Relaxed structures: P4/nmm CaHBr(001) on Fm-3m HfO2(110)

6 cells of CaHBr(001) on 5 of HfO2(110), with [120] along [1-11]; the film is strained by +3.7% and −2.2% in the plane and −0.9% along its normal. The learned potential PET-MAD placed the film on the substrate, for up to three pairs of terminations. DFT then relaxed up to 6 Å on each side of the interface, with the rest of the substrate held and the rest of the film rigid, and the same atoms of each slab alone.

The interface (36 Br, 36 Ca, 36 H, 55 Hf and 110 O atoms), relaxed in r2SCAN+rVV10:
273
Lattice="-7.1247 5.0379 0 -3.5624 -10.0759 0 0 0 56" pbc="T T F"
O -8.905 -6.252 7.169
O -5.343 -6.252 7.169
O -8.905 -3.826 7.171
O -5.343 -3.826 7.171
O -1.781 -3.826 7.171
O -8.905 -1.214 7.169
O -5.343 -1.214 7.169
O -1.781 -1.214 7.169
O -5.343 1.212 7.171
O -1.781 1.212 7.171
Hf -7.124 -5.042 7.426
Hf -3.561 -5.042 7.426
Hf -7.124 -0.004 7.426
Hf -3.561 -0.004 7.426
Hf -7.124 5.034 7.426
Hf -5.342 -7.559 8.824
Hf -8.904 -2.521 8.824
Hf -5.342 -2.521 8.824
Hf -1.779 -2.521 8.824
Hf -5.342 2.517 8.824
O -3.561 -8.814 8.996
O -7.123 -6.313 8.995
O -3.56 -6.313 8.995
O -7.124 -3.776 8.996
O -3.561 -3.776 8.996
O -7.123 -1.275 8.995
O -3.56 -1.275 8.995
O -7.124 1.262 8.996
O -3.561 1.262 8.996
O -7.123 3.763 8.995
O -5.343 -8.813 10.776
O -8.905 -6.293 10.776
O -5.343 -6.293 10.776
Hf -7.125 -5.038 10.848
Hf -3.563 -5.038 10.848
O -8.905 -3.775 10.776
O -5.343 -3.775 10.776
O -1.78 -3.775 10.776
O -8.905 -1.255 10.776
O -5.343 -1.255 10.776
O -1.781 -1.255 10.776
Hf -7.125 0 10.848
Hf -3.563 0 10.848
Hf -0.001 0 10.848
O -5.343 1.263 10.776
O -3.562 -8.816 12.561
Hf -5.343 -7.557 12.561
O -7.125 -6.297 12.561
O -3.562 -6.297 12.561
O -7.125 -3.778 12.561
O -3.562 -3.778 12.561
Hf -8.906 -2.519 12.561
Hf -5.343 -2.519 12.561
Hf -1.781 -2.519 12.561
O -7.125 -1.259 12.561
O -3.562 -1.259 12.561
O -7.125 1.26 12.561
O -3.562 1.26 12.561
Hf -5.343 2.519 12.561
O -7.125 3.779 12.561
O -5.344 -6.297 14.343
Hf -7.125 -5.038 14.343
Hf -3.562 -5.038 14.343
O -8.906 -3.778 14.343
O -5.344 -3.779 14.343
O -1.781 -3.779 14.343
O -8.906 -1.259 14.343
O -5.343 -1.26 14.343
O -1.781 -1.259 14.343
Hf -7.125 0 14.343
Hf -3.562 0 14.343
Hf 0 0 14.343
O -5.343 1.26 14.343
O -1.781 1.26 14.343
O -5.343 3.779 14.343
O -3.562 -8.816 16.124
Hf -5.343 -7.557 16.124
O -7.125 -6.297 16.124
O -3.562 -6.297 16.124
O -7.125 -3.778 16.124
O -3.562 -3.778 16.124
Hf -8.906 -2.519 16.124
Hf -5.343 -2.519 16.124
Hf -1.781 -2.519 16.124
O -7.125 -1.259 16.124
O -3.562 -1.259 16.124
O -7.125 1.26 16.124
O -3.562 1.26 16.124
Hf -5.343 2.519 16.124
O -7.125 3.779 16.124
O -5.344 -6.297 17.905
Hf -7.125 -5.038 17.905
Hf -3.562 -5.038 17.905
O -8.906 -3.778 17.905
O -5.344 -3.779 17.905
O -1.781 -3.779 17.905
O -8.906 -1.259 17.905
O -5.343 -1.26 17.905
O -1.781 -1.259 17.905
Hf -7.125 0 17.905
Hf -3.562 0 17.905
Hf 0 0 17.905
O -5.343 1.26 17.905
O -1.781 1.26 17.905
O -5.343 3.779 17.905
O -3.562 -8.816 19.686
Hf -5.343 -7.557 19.686
O -7.125 -6.297 19.686
O -3.562 -6.297 19.686
O -7.125 -3.778 19.686
O -3.562 -3.778 19.686
Hf -8.906 -2.519 19.686
Hf -5.343 -2.519 19.686
Hf -1.781 -2.519 19.686
O -7.125 -1.259 19.686
O -3.562 -1.259 19.686
O -7.125 1.26 19.686
O -3.562 1.26 19.686
Hf -5.343 2.519 19.686
O -7.125 3.779 19.686
Hf -7.128 -5.072 21.388
Hf -3.556 -5.073 21.382
O -8.905 -4.055 21.432
O -5.347 -4.045 21.439
O -1.787 -4.05 21.411
Hf -7.128 -0.023 21.375
Hf -3.564 -0.023 21.385
O -5.342 0.972 21.367
O -1.776 0.996 21.432
Hf -7.126 5 21.387
O -5.355 -6.553 21.53
O -8.922 -1.533 21.526
O -5.333 -1.523 21.541
O -1.757 -1.521 21.532
O -5.348 3.509 21.547
O -7.131 -5.92 23.338
O -3.543 -5.922 23.306
O -7.161 -0.903 23.279
O -3.529 -0.894 23.311
O -7.093 1.661 23.282
O -3.596 1.654 23.31
O -7.13 4.165 23.349
O -3.567 -8.413 23.368
O -7.123 -3.387 23.373
O -3.562 -3.376 23.352
Hf -5.35 -7.265 23.54
Hf -5.348 -2.254 23.538
Hf -8.913 -2.224 23.575
Hf -1.77 -2.2 23.572
Hf -5.34 2.841 23.59
Hf -7.117 0.344 24.825
Hf -3.58 -9.716 24.929
Hf -7.113 -4.697 24.927
Hf -3.549 -4.694 24.894
Hf -3.581 0.335 24.878
O -5.295 -5.98 25.11
O -1.729 -3.555 25.137
O -5.379 -0.944 25.069
O -5.402 -8.596 25.156
O -8.903 -5.969 25.188
O -8.911 -3.561 25.216
O -5.334 -3.562 25.248
O -8.904 -0.933 25.155
O -1.789 -0.942 25.196
O -5.349 1.474 25.198
Br -4.268 -9.047 27.99
Br -6.376 -5.668 27.996
Br -2.81 -4.065 27.987
Br -4.3 -0.557 27.975
Br -7.928 -2.252 28.063
Br -6.298 2.662 28.07
Ca -3.53 -6.528 29.336
Ca -5.351 -3.148 29.283
Ca -1.753 -1.481 29.282
Ca -8.888 -4.836 29.358
Ca -7.109 0.202 29.409
Ca -3.577 1.896 29.351
H -5.33 -7.358 30.571
H -8.014 -6.521 30.634
H -4.471 -4.845 30.595
H -7.105 -3.994 30.623
H -9.775 -3.151 30.629
H -3.551 -2.315 30.575
H -6.174 -1.471 30.619
H -8.906 -0.627 30.625
H -2.627 0.212 30.592
H -5.319 1.032 30.631
H -8.052 1.875 30.616
H -7.12 4.401 30.621
Ca -4.437 -9.037 31.891
Ca -6.222 -5.673 31.889
Ca -2.684 -3.991 31.889
Ca -7.994 -2.319 31.885
Ca -4.417 -0.644 31.891
Ca -6.234 2.724 31.885
Br -3.55 -6.515 33.184
Br -8.893 -4.836 33.184
Br -5.331 -3.157 33.184
Br -1.769 -1.477 33.184
Br -7.112 0.202 33.184
Br -3.55 1.881 33.184
Br -4.44 -9.034 35.83
Br -6.221 -5.676 35.83
Br -2.659 -3.996 35.83
Br -8.003 -2.317 35.83
Br -4.44 -0.638 35.83
Br -6.221 2.721 35.83
Ca -3.55 -6.515 37.129
Ca -8.893 -4.836 37.129
Ca -5.331 -3.157 37.129
Ca -1.769 -1.477 37.129
Ca -7.112 0.202 37.129
Ca -3.55 1.881 37.129
H -5.331 -7.355 38.41
H -8.003 -6.515 38.41
H -4.44 -4.836 38.41
H -7.112 -3.996 38.41
H -9.784 -3.157 38.41
H -3.55 -2.317 38.41
H -6.221 -1.477 38.41
H -8.893 -0.638 38.41
H -2.659 0.202 38.41
H -5.331 1.042 38.41
H -8.003 1.881 38.41
H -7.112 4.4 38.41
Ca -4.44 -9.034 39.691
Ca -6.221 -5.676 39.691
Ca -2.659 -3.996 39.691
Ca -8.003 -2.317 39.691
Ca -4.44 -0.638 39.691
Ca -6.221 2.721 39.691
Br -3.55 -6.515 40.99
Br -8.893 -4.836 40.99
Br -5.331 -3.157 40.99
Br -1.769 -1.477 40.99
Br -7.112 0.202 40.99
Br -3.55 1.881 40.99
Br -4.44 -9.034 43.636
Br -6.221 -5.676 43.636
Br -2.659 -3.996 43.636
Br -8.003 -2.317 43.636
Br -4.44 -0.638 43.636
Br -6.221 2.721 43.636
Ca -3.561 -6.512 44.926
Ca -8.905 -4.832 44.926
Ca -5.342 -3.153 44.926
Ca -1.78 -1.474 44.926
Ca -7.123 0.206 44.926
Ca -3.561 1.885 44.926
H -5.336 -7.349 46.209
H -8.012 -6.513 46.215
H -4.45 -4.833 46.215
H -7.117 -3.99 46.209
H -9.794 -3.154 46.215
H -3.555 -2.311 46.209
H -6.231 -1.475 46.215
H -8.899 -0.631 46.209
H -2.669 0.204 46.215
H -5.336 1.048 46.209
H -8.012 1.884 46.215
H -7.117 4.406 46.209
Ca -4.445 -9.027 47.487
Ca -6.226 -5.668 47.487
Ca -2.663 -3.989 47.487
Ca -8.007 -2.309 47.487
Ca -4.444 -0.63 47.487
Ca -6.226 2.729 47.487
Br -3.553 -6.507 48.835
Br -8.896 -4.828 48.835
Br -5.334 -3.149 48.835
Br -1.772 -1.47 48.835
Br -7.115 0.21 48.835
Br -3.553 1.889 48.835

The strained slab of P4/nmm CaHBr(001) alone (36 Br, 36 Ca and 36 H atoms), relaxed in r2SCAN+rVV10:
108
Lattice="-7.1247 5.0379 0 -3.5624 -10.0759 0 0 0 34.56" pbc="T T F"
Br -4.436 -9.038 6.854
Br -6.217 -5.679 6.854
Br -2.655 -4 6.854
Br -7.998 -2.321 6.854
Br -4.436 -0.642 6.854
Br -6.217 2.717 6.854
Ca -3.546 -6.518 8.199
Ca -8.89 -4.839 8.199
Ca -5.328 -3.159 8.199
Ca -1.765 -1.48 8.199
Ca -7.109 0.199 8.199
Ca -3.546 1.879 8.199
H -5.329 -7.36 9.474
H -8 -6.521 9.479
H -4.438 -4.841 9.479
H -7.11 -4.001 9.474
H -9.781 -3.162 9.479
H -3.548 -2.322 9.474
H -6.219 -1.483 9.479
H -8.891 -0.643 9.474
H -2.657 0.197 9.479
H -5.329 1.037 9.474
H -8 1.876 9.479
H -7.11 4.395 9.474
Ca -4.437 -9.039 10.762
Ca -6.218 -5.681 10.762
Ca -2.656 -4.001 10.762
Ca -7.999 -2.322 10.762
Ca -4.437 -0.643 10.762
Ca -6.218 2.716 10.762
Br -3.544 -6.523 12.055
Br -8.887 -4.843 12.055
Br -5.325 -3.164 12.055
Br -1.763 -1.485 12.055
Br -7.106 0.194 12.055
Br -3.544 1.874 12.055
Br -4.434 -9.042 14.701
Br -6.216 -5.683 14.701
Br -2.653 -4.004 14.701
Br -7.997 -2.324 14.701
Br -4.434 -0.645 14.701
Br -6.216 2.713 14.701
Ca -3.544 -6.523 16
Ca -8.887 -4.843 16
Ca -5.325 -3.164 16
Ca -1.763 -1.485 16
Ca -7.106 0.194 16
Ca -3.544 1.874 16
H -5.325 -7.362 17.281
H -7.997 -6.523 17.281
H -4.434 -4.843 17.281
H -7.106 -4.004 17.281
H -9.778 -3.164 17.281
H -3.544 -2.324 17.281
H -6.215 -1.485 17.281
H -8.887 -0.645 17.281
H -2.653 0.194 17.281
H -5.325 1.034 17.281
H -7.997 1.874 17.281
H -7.106 4.393 17.281
Ca -4.434 -9.042 18.562
Ca -6.216 -5.683 18.562
Ca -2.653 -4.004 18.562
Ca -7.997 -2.324 18.562
Ca -4.434 -0.645 18.562
Ca -6.216 2.713 18.562
Br -3.544 -6.523 19.861
Br -8.887 -4.843 19.861
Br -5.325 -3.164 19.861
Br -1.763 -1.485 19.861
Br -7.106 0.194 19.861
Br -3.544 1.874 19.861
Br -4.434 -9.042 22.507
Br -6.216 -5.683 22.507
Br -2.653 -4.004 22.507
Br -7.997 -2.324 22.507
Br -4.434 -0.645 22.507
Br -6.216 2.713 22.507
Ca -3.555 -6.519 23.797
Ca -8.899 -4.84 23.797
Ca -5.336 -3.16 23.797
Ca -1.774 -1.481 23.797
Ca -7.117 0.198 23.797
Ca -3.555 1.877 23.797
H -5.33 -7.356 25.08
H -8.007 -6.52 25.086
H -4.444 -4.841 25.086
H -7.111 -3.998 25.08
H -9.788 -3.162 25.086
H -3.549 -2.318 25.08
H -6.225 -1.482 25.086
H -8.893 -0.639 25.08
H -2.663 0.197 25.086
H -5.33 1.04 25.08
H -8.007 1.876 25.086
H -7.111 4.399 25.08
Ca -4.439 -9.034 26.358
Ca -6.22 -5.675 26.358
Ca -2.657 -3.996 26.358
Ca -8.001 -2.317 26.358
Ca -4.439 -0.637 26.358
Ca -6.22 2.721 26.358
Br -3.547 -6.515 27.706
Br -8.89 -4.836 27.706
Br -5.328 -3.156 27.706
Br -1.766 -1.477 27.706
Br -7.109 0.202 27.706
Br -3.547 1.882 27.706
